Relaxed surfaces of MgHgSn2P4 (I-4)

Miller indices refer to the conventional cell with roughly a = 5.9 Å, c = 11.7 Å. A slab's termination, or an adsorbate's site, needn't be the most stable one. Unless it was free, the lattice is the bulk crystal's, which may come from another functional.

A (100) slab (3 Hg, 3 Mg, 12 P and 6 Sn atoms), relaxed in r2SCAN+rVV10 with the first 12 atoms held:
24
Lattice="5.8887 0 0 0 11.5055 0 0 0 23.1214" pbc="T T F"
P 4.432 1.423 10.063
P 1.447 4.329 10.073
P 4.401 7.176 10.114
P 1.498 10.082 10.104
Mg 0 0 11.561
Hg 2.944 2.876 11.561
Sn 0 5.753 11.561
Sn 2.944 8.629 11.561
P 4.442 4.329 13.049
P 1.488 7.176 13.007
P 4.391 10.082 13.017
P 1.456 1.423 13.058
P 2.271 1.953 7.068
P 3.859 3.456 7.082
Sn 0.079 2.73 8.55
Sn 3.177 11.385 8.578
Mg 3.325 5.26 8.794
Hg 5.197 9.423 8.911
Hg 0.692 9.423 14.21
Mg 2.563 5.26 14.327
Sn 2.712 11.385 14.544
Sn 5.81 2.73 14.571
P 2.03 3.456 16.04
P 3.618 1.953 16.054

A (100) slab (3 Hg, 3 Mg, 12 P and 6 Sn atoms), relaxed in r2SCAN+rVV10 with the first 14 atoms held:
24
Lattice="5.8887 0 0 0 11.5055 0 0 0 23.1214" pbc="T T F"
P 2.271 1.953 5.818
P 3.859 3.456 5.832
Sn 0.079 2.73 7.3
Sn 3.177 11.385 7.328
Mg 3.325 5.26 7.544
Hg 5.197 9.423 7.661
P 4.432 1.423 8.813
P 1.447 4.329 8.823
P 4.401 7.176 8.864
P 1.498 10.082 8.854
Mg 0 0 10.311
Hg 2.944 2.876 10.311
Sn 0 5.753 10.311
Sn 2.944 8.629 10.311
P 1.395 1.423 11.656
P 4.551 4.314 11.825
P 4.314 10.156 11.819
P 1.485 7.177 11.86
Hg 0.595 9.407 12.941
Mg 2.601 5.195 13.045
Sn 2.578 11.412 13.246
Sn 5.826 2.659 13.294
P 3.589 1.881 14.741
P 2.014 3.401 14.751

A (100) slab with H added as an adsorbate (1 H, 3 Hg, 3 Mg, 12 P and 6 Sn atoms, net moment 1 μB), relaxed in r2SCAN+rVV10 with the first 14 atoms held:
25
Lattice="5.8887 0 0 0 11.5055 0 0 0 23.1214" pbc="T T F"
P 2.271 1.953 5.818
P 3.859 3.456 5.832
Sn 0.079 2.73 7.3
Sn 3.177 11.385 7.328
Mg 3.325 5.26 7.544
Hg 5.197 9.423 7.661
P 4.432 1.423 8.813
P 1.447 4.329 8.823
P 4.401 7.176 8.864
P 1.498 10.082 8.854
Mg 0 0 10.311
Hg 2.944 2.876 10.311
Sn 0 5.753 10.311
Sn 2.944 8.629 10.311
P 1.454 1.337 11.767
P 4.595 4.314 11.827
P 1.516 7.134 11.835
P 4.18 10.254 11.801
Hg 0.315 9.18 12.767
Mg 2.722 5.294 13.067
Sn 0.135 2.807 13.299
Sn 2.404 11.197 13.488
P 3.631 2.052 14.379
P 2.112 3.603 14.834
H 4.041 1.791 15.712

A (100) slab with H added as an adsorbate (1 H, 3 Hg, 3 Mg, 12 P and 6 Sn atoms, net moment 1 μB), relaxed in r2SCAN+rVV10 with the first 14 atoms held:
25
Lattice="5.8887 0 0 0 11.5055 0 0 0 23.1214" pbc="T T F"
P 2.271 1.953 5.818
P 3.859 3.456 5.832
Sn 0.079 2.73 7.3
Sn 3.177 11.385 7.328
Mg 3.325 5.26 7.544
Hg 5.197 9.423 7.661
P 4.432 1.423 8.813
P 1.447 4.329 8.823
P 4.401 7.176 8.864
P 1.498 10.082 8.854
Mg 0 0 10.311
Hg 2.944 2.876 10.311
Sn 0 5.753 10.311
Sn 2.944 8.629 10.311
P 1.475 1.334 11.754
P 4.535 4.33 11.788
P 4.283 10.187 11.812
P 1.522 7.127 11.851
Hg 5.321 8.197 12.86
Sn 0.222 2.919 13.219
Mg 3.173 5.763 13.322
Sn 2.556 11.328 13.529
H 4.464 7.081 14.017
P 3.791 2.132 14.331
P 2.364 3.658 14.646

A (100) slab with H added as an adsorbate (1 H, 3 Hg, 3 Mg, 12 P and 6 Sn atoms, net moment 0.8 μB), relaxed in r2SCAN+rVV10 with the first 14 atoms held:
25
Lattice="5.8887 0 0 0 11.5055 0 0 0 23.1214" pbc="T T F"
P 2.271 1.953 5.818
P 3.859 3.456 5.832
Sn 0.079 2.73 7.3
Sn 3.177 11.385 7.328
Mg 3.325 5.26 7.544
Hg 5.197 9.423 7.661
P 4.432 1.423 8.813
P 1.447 4.329 8.823
P 4.401 7.176 8.864
P 1.498 10.082 8.854
Mg 0 0 10.311
Hg 2.944 2.876 10.311
Sn 0 5.753 10.311
Sn 2.944 8.629 10.311
P 1.398 1.407 11.732
P 4.583 4.304 11.821
P 1.547 7.108 11.846
P 4.293 10.182 11.817
Hg 0.317 9.04 12.913
Mg 2.694 5.214 13.097
Sn 2.799 0.112 13.326
Sn 0.044 2.777 13.357
H 1.553 10.281 13.878
P 3.744 2.07 14.822
P 2.103 3.516 14.859

A (100) slab with H added as an adsorbate (1 H, 3 Hg, 3 Mg, 12 P and 6 Sn atoms, net moment 1 μB), relaxed in r2SCAN+rVV10 with the first 14 atoms held:
25
Lattice="5.8887 0 0 0 11.5055 0 0 0 23.1214" pbc="T T F"
P 2.271 1.953 5.818
P 3.859 3.456 5.832
Sn 0.079 2.73 7.3
Sn 3.177 11.385 7.328
Mg 3.325 5.26 7.544
Hg 5.197 9.423 7.661
P 4.432 1.423 8.813
P 1.447 4.329 8.823
P 4.401 7.176 8.864
P 1.498 10.082 8.854
Mg 0 0 10.311
Hg 2.944 2.876 10.311
Sn 0 5.753 10.311
Sn 2.944 8.629 10.311
P 1.486 1.357 11.639
P 4.541 4.3 11.841
P 4.219 10.228 11.841
P 1.521 7.113 11.86
Hg 0.411 9.221 12.791
Mg 2.574 5.096 13.093
Sn 0.013 2.635 13.18
Sn 2.322 11.25 13.362
H 4.095 1.962 14.618
P 1.696 3.493 14.869
P 2.815 1.645 15.251

A (100) slab (3 Hg, 3 Mg, 12 P and 6 Sn atoms), relaxed in r2SCAN+rVV10 with the first 14 atoms held:
24
Lattice="5.8887 0 0 0 11.5055 0 0 0 23.1214" pbc="T T F"
P 2.271 1.953 5.818
P 3.859 3.456 5.832
Sn 0.079 2.73 7.3
Sn 3.177 11.385 7.328
Mg 3.325 5.26 7.544
Hg 5.197 9.423 7.661
P 4.432 1.423 8.813
P 1.447 4.329 8.823
P 4.401 7.176 8.864
P 1.498 10.082 8.854
Mg 0 0 10.311
Hg 2.944 2.876 10.311
Sn 0 5.753 10.311
Sn 2.944 8.629 10.311
P 1.474 1.326 11.737
P 4.576 4.311 11.813
P 4.165 10.302 11.805
P 1.616 7.047 11.865
Hg 5.862 8.735 12.403
Mg 2.694 5.097 13.194
Sn 0.07 2.729 13.297
Sn 2.49 11.418 13.62
P 3.783 1.991 14.692
P 2.113 3.387 14.896

A (103) slab (4 Hg, 4 Mg, 16 P and 8 Sn atoms), relaxed in r2SCAN+rVV10 with the first 12 atoms held:
32
Lattice="5.8887 0 0 -2.9444 10.5412 0 0 0 26.7521" pbc="T T F"
P 4.401 5.129 11.158
Hg 0 7.176 11.558
P -1.498 9.216 11.963
Mg 2.944 0.672 12.361
P 1.488 2.704 12.737
Sn 2.944 4.709 13.165
P 1.498 6.723 13.587
Sn 2.944 8.746 13.968
P 4.401 0.194 14.371
Hg 0 2.242 14.772
P 4.391 4.282 15.177
Mg 0 6.279 15.575
P -0.665 5.161 7.493
P -1.589 9.664 7.719
Sn -0.254 7.515 8.193
P 0.946 3.972 8.354
Hg 2.985 0.591 8.719
Mg 3.058 5.286 9.009
P 1.755 7.459 9.608
Sn 2.986 9.601 9.944
P 4.588 1.163 10.414
Sn 0.146 3.318 10.676
P -1.444 8.329 15.942
Sn 0.019 10.355 16.474
P 1.5 1.848 16.8
Sn 2.994 3.877 17.228
P 1.419 5.796 17.598
Hg 2.513 8.113 17.623
Mg 5.473 1.437 18.439
P 1.143 9.906 18.629
P 4.297 3.504 19.329
Sn 0.496 4.822 19.823

A (101) slab (3 Hg, 3 Mg, 12 P and 6 Sn atoms), relaxed in r2SCAN+rVV10 with the first 10 atoms held:
24
Lattice="5.8887 0 0 -2.9444 6.4625 0 0 0 29.3834" pbc="T T F"
P 1.447 1.849 11.739
Hg 0 6.34 12.402
P -1.488 4.364 13.073
Sn 0 2.438 13.713
P 4.442 0.493 14.389
Sn 2.944 4.998 15.023
P 1.488 3.046 15.649
Mg 2.944 1.097 16.334
P -1.498 5.628 16.981
Hg 0 3.657 17.644
P 1.195 0.443 7.679
Hg 2.858 2.126 8.088
Sn 0.167 5.09 8.08
P -1.301 3.289 9.291
Sn -0.029 1.126 9.794
P 1.353 5.715 10.348
Mg 2.882 3.858 11.096
P 4.347 1.693 18.254
Sn 2.914 6.295 18.905
P 1.613 4.286 19.703
Sn 3.138 2.242 20.373
P 1.086 0.704 21.069
Mg -0.326 4.412 21.27
P -0.6 1.923 22.001

A (107) slab (7 Hg, 7 Mg, 28 P and 14 Sn atoms), relaxed in r2SCAN+rVV10 with the first 24 atoms held:
56
Lattice="5.8887 0 0 -2.9444 21.3983 0 0 0 26.7687" pbc="T T F"
P -1.498 12.652 11.109
Sn 2.944 17.273 11.297
P 1.488 0.536 11.474
Hg 0 5.156 11.693
P 1.498 9.785 11.909
Mg 0 14.437 12.089
P 1.456 19.049 12.279
Sn 2.944 2.32 12.485
P 4.391 6.98 12.692
Sn 2.944 11.601 12.88
P -1.456 16.262 13.057
Hg 2.944 20.882 13.276
P 1.498 4.113 13.493
Mg 0 8.765 13.672
P 1.456 13.377 13.862
Sn 0 18.046 14.068
P 4.391 1.308 14.276
Sn 2.944 5.929 14.464
P -1.456 10.59 14.64
Hg 2.944 15.21 14.859
P -1.447 19.84 15.076
Mg 0 3.093 15.255
P 1.456 7.705 15.446
Sn 0 12.374 15.651
P 5.147 4.53 7.352
P 0.817 3.075 7.732
Mg 2.966 4.096 8.722
Sn -0.298 6.561 8.738
P 4.365 8.777 8.923
P 2.215 20.472 9.139
P -2.144 19.109 9.547
Sn 0.07 1.563 9.659
Sn 2.234 13.227 9.69
P 1.766 6.011 9.966
P 1.481 15.527 10.202
Hg -0.402 10.508 10.351
Mg 0.037 20.104 10.458
P 4.363 3.251 10.687
Sn 2.947 8.002 10.88
P 1.404 17.046 15.825
Sn 2.994 0.207 16.038
P 4.582 5.099 16.239
Hg 2.578 10.078 16.259
P -1.372 14.187 16.621
Mg 2.889 18.792 16.883
Sn -0.517 7.497 17
P 1.274 1.847 17.077
Hg 2.895 3.623 17.18
P 1.086 11.387 17.69
Sn -0.017 16.071 17.687
P 1.424 20.607 17.898
Mg 2.568 13.414 17.98
P -2.196 17.13 18.696
P 2.174 15.67 19.132
Sn -0.122 1.009 19.206
Hg -0.863 20.7 19.184

A (123) slab (5 Hg, 5 Mg, 20 P and 10 Sn atoms), relaxed in r2SCAN+rVV10 with the first 16 atoms held:
40
Lattice="7.1016 0 0 -2.4415 12.9393 0 0 0 24.9095" pbc="T T F"
Mg 2.219 1.759 10.416
P 3.389 3.987 10.655
Hg 3.328 12.688 10.959
P -0.159 2.01 11.237
Sn -0.223 10.678 11.502
P 0.913 12.905 11.79
Sn 3.328 8.668 12.045
P 4.509 10.87 12.327
Mg -0.223 6.658 12.587
P 0.947 8.886 12.826
Hg 3.328 4.648 13.13
P 4.501 6.91 13.408
Sn -0.223 2.638 13.673
P 0.913 4.865 13.961
Sn 3.328 0.628 14.216
P 4.509 2.83 14.498
P 6.395 2.731 7.623
P 1.26 1.865 7.858
Sn 4.46 1.132 8.031
P 3.27 11.953 8.237
Sn -1.424 12.348 8.321
Sn 2.311 5.521 8.805
Mg 2.106 9.874 8.76
P -0.351 10.133 9.005
Hg 5.648 7.662 9.353
P 3.216 7.871 9.595
Sn 5.806 3.813 9.94
P 0.076 5.916 10.146
P 0.846 0.605 14.839
Mg 4.119 11.187 14.806
P 5.266 8.579 14.873
Hg 1.287 9.607 15.336
P 1.924 11.961 15.845
Sn 0.714 5.45 16.486
Sn 4.119 7.14 16.473
Hg 1.226 2.013 16.767
Mg 4.031 3.71 16.836
P 1.767 7.691 16.951
P 5.542 5.505 17.616
P 1.856 3.856 18.109

A (305) slab (14 Hg, 14 Mg, 56 P and 28 Sn atoms), relaxed in r2SCAN+rVV10 with the first 42 atoms held:
112
Lattice="11.7774 0 0 -2.9444 22.6843 0 0 0 24.7737" pbc="T T F"
P 1.456 12.686 10.532
P 7.345 12.686 10.532
Sn 2.944 10.664 10.709
Sn 8.833 10.664 10.709
P 1.498 8.616 10.918
P 7.386 8.616 10.918
Sn 2.944 6.565 11.083
Sn 8.833 6.565 11.083
P 1.488 4.521 11.24
P 7.377 4.521 11.24
Mg 2.944 2.466 11.456
Mg 8.833 2.466 11.456
P 1.447 0.438 11.64
P 7.335 0.438 11.64
Hg 0 21.051 11.829
Hg 5.889 21.051 11.829
P -1.488 18.974 12.026
P 4.401 18.974 12.026
Sn 0 16.952 12.203
Sn 5.889 16.952 12.203
P -1.447 14.903 12.411
P 4.442 14.903 12.411
Sn 0 12.853 12.576
Sn 5.889 12.853 12.576
P 4.432 10.808 12.734
P 10.321 10.808 12.734
Mg 0 8.753 12.949
Mg 5.889 8.753 12.949
P 4.391 6.725 13.134
P 10.28 6.725 13.134
Hg 0 4.654 13.323
Hg 5.889 4.654 13.323
P 4.401 2.577 13.519
P 10.289 2.577 13.519
Sn 0 0.555 13.696
Sn 5.889 0.555 13.696
P 1.498 21.191 13.904
P 7.386 21.191 13.904
Sn 2.944 19.14 14.069
Sn 8.833 19.14 14.069
P 1.488 17.096 14.227
P 7.377 17.096 14.227
P 1.265 -0.001 7.456
P 7.305 0.24 7.455
P 8.245 4.984 7.616
P -1.525 18.673 7.717
P 4.353 18.772 7.714
Hg 8.475 2.452 7.939
P -1.677 14.681 7.889
P 4.214 14.703 7.886
Hg 2.887 1.673 8.113
Sn -0.346 20.739 8.318
Sn 5.536 20.869 8.286
P 9.88 10.627 8.418
P 4.065 10.614 8.512
Sn -0.396 16.601 8.542
Sn 5.453 16.664 8.522
P 9.858 6.013 8.766
Mg -0.467 12.683 8.822
Mg 5.418 12.681 8.841
Sn 0.293 4.368 8.869
P 4.246 6.47 8.874
Sn 6.118 4.825 9.126
Hg 5.45 8.69 9.264
Hg -0.183 9.207 9.27
P 10.476 2.446 9.541
P 4.641 2.617 9.454
Sn 11.682 0.34 9.631
Sn 5.923 0.445 9.569
P 7.469 20.86 9.786
P 1.602 20.987 9.777
Mg 2.969 18.844 9.915
Mg 8.864 18.758 9.924
P 7.334 16.768 10.141
Hg 3.08 14.692 10.231
Hg 8.96 14.68 10.243
P 1.475 16.802 10.153
P 1.463 13.005 14.649
P 7.37 12.953 14.637
Mg 2.997 15.074 14.561
Mg 8.874 15.061 14.551
Hg 8.871 10.881 14.856
Hg 3.035 10.993 14.873
P 7.423 8.765 15.001
P 1.51 8.922 14.988
Sn 8.829 6.64 15.214
Sn 2.896 6.824 15.164
P 1.592 4.751 15.321
P 7.587 4.485 15.492
Sn 9.079 2.314 15.639
Mg 5.488 21.163 15.607
Mg -0.478 21.301 15.635
Sn 3.216 2.854 15.791
P 7.207 0.66 15.884
Hg 5.349 17.136 15.86
Hg -0.529 17.194 15.867
P 1.174 1.096 15.968
Sn -0.448 13.083 16.249
Sn 5.473 13.066 16.251
P 4.071 19.243 16.269
P -1.82 19.32 16.272
Mg 5.391 4.741 16.622
Sn -0.366 8.89 16.582
Sn 5.56 8.914 16.592
P -1.642 15.093 16.8
P 4.258 15.053 16.809
Mg -0.279 4.571 16.889
P 10.224 10.997 17.149
P 11.242 1.965 17.187
P 4.373 11.006 17.178
P 10.23 6.825 17.314
P 4.268 6.923 17.296

A (116) slab (6 Hg, 6 Mg, 24 P and 12 Sn atoms), relaxed in r2SCAN+rVV10 with the first 16 atoms held:
48
Lattice="8.3279 0 0 0 13.7529 0 0 0 23.4899" pbc="T T F"
Sn 2.082 1.718 10.644
Hg 6.246 1.718 10.644
Sn 0 8.595 10.644
Mg 4.164 8.595 10.644
P 2.089 4.191 11.105
P 6.239 4.244 11.08
P 4.193 11.088 11.063
P 8.299 11.075 11.068
Mg 0 4.813 12.385
Sn 4.164 4.813 12.385
Hg 2.082 11.689 12.385
Sn 6.246 11.689 12.385
P 6.253 0.409 12.846
P 2.075 0.462 12.822
P 0.029 7.305 12.804
P 4.135 7.293 12.81
P 4.254 5.192 7.244
Sn 1.201 9.478 7.329
P 6.133 12.065 7.327
P 8.245 5.088 7.387
Sn 0.864 2.841 7.487
P 2.055 11.787 7.525
Mg 3.774 2.826 7.578
Hg 6.303 9.765 7.959
Hg 2.184 5.545 8.717
Sn 6.178 5.34 8.77
Sn 4.129 12.333 8.81
Mg 8.233 12.477 8.768
P 4.148 1.08 9.34
P 0.012 1.239 9.292
P 2.074 8.045 9.324
P 6.244 7.832 9.448
Hg 6.236 7.98 14.052
Sn 0.035 0.917 14.157
Mg 4.129 1.124 14.177
Sn 2.046 7.791 14.183
P 8.127 3.395 14.538
P 1.873 10.239 14.629
P 4.496 3.658 14.668
P 6.096 10.518 14.695
Hg 2.128 3.799 15.146
Sn 3.849 11.511 15.328
Mg 8.27 11.469 15.603
P 7.41 6.452 15.919
P 1.11 6.267 16.126
P 3.074 13.655 16.308
P 0.894 13.641 16.381
Sn 6.475 3.966 16.485
